Relaxed structures: AgAlSiTe4

In AgAlSiTe4, every Te atom was replaced by O or S. Each began in the structure of AgAlSiTe4, and the atoms and the lattice relaxed within its symmetry.

AgAlSiTe4 (I-4), relaxed in SG4 (VASP):
{"group": "I-4", "cell": {"a": 5.997, "c": 11.347}, "sites": [["Ag", "2a", 0, 0, 0], ["Al", "2d", 0, 0.5, 0.75], ["Si", "2b", 0, 0, 0.5], ["Te", "8g", 0.2116, 0.2568, 0.3625]]}

AgAlSiTe4 (I-4), relaxed in LDA (ABINIT):
{"group": "I-4", "cell": {"a": 5.945, "c": 11.358}, "sites": [["Ag", "2a", 0, 0, 0], ["Al", "2d", 0, 0.5, 0.75], ["Si", "2b", 0, 0, 0.5], ["Te", "8g", 0.2133, 0.2577, 0.3632]]}

AgAlSiO4 (I-4), relaxed in SG4 (VASP):
{"group": "I-4", "cell": {"a": 4.888, "c": 7.802}, "sites": [["Ag", "2a", 0, 0, 0], ["Al", "2d", 0, 0.5, 0.75], ["O", "8g", 0.1333, 0.7601, 0.6198], ["Si", "2b", 0, 0, 0.5]]}

AgAlSiS4 (I-4), relaxed in SG4 (VASP):
{"group": "I-4", "cell": {"a": 5.449, "c": 9.639}, "sites": [["Ag", "2a", 0, 0, 0], ["Al", "2d", 0, 0.5, 0.75], ["S", "8g", 0.2175, 0.2251, 0.3667], ["Si", "2b", 0, 0, 0.5]]}

AgAlSiS4 (I-4), relaxed in LDA (ABINIT):
{"group": "I-4", "cell": {"a": 5.349, "c": 9.694}, "sites": [["Ag", "2a", 0, 0, 0], ["Al", "2d", 0, 0.5, 0.75], ["S", "8g", 0.2162, 0.23, 0.3662], ["Si", "2b", 0, 0, 0.5]]}
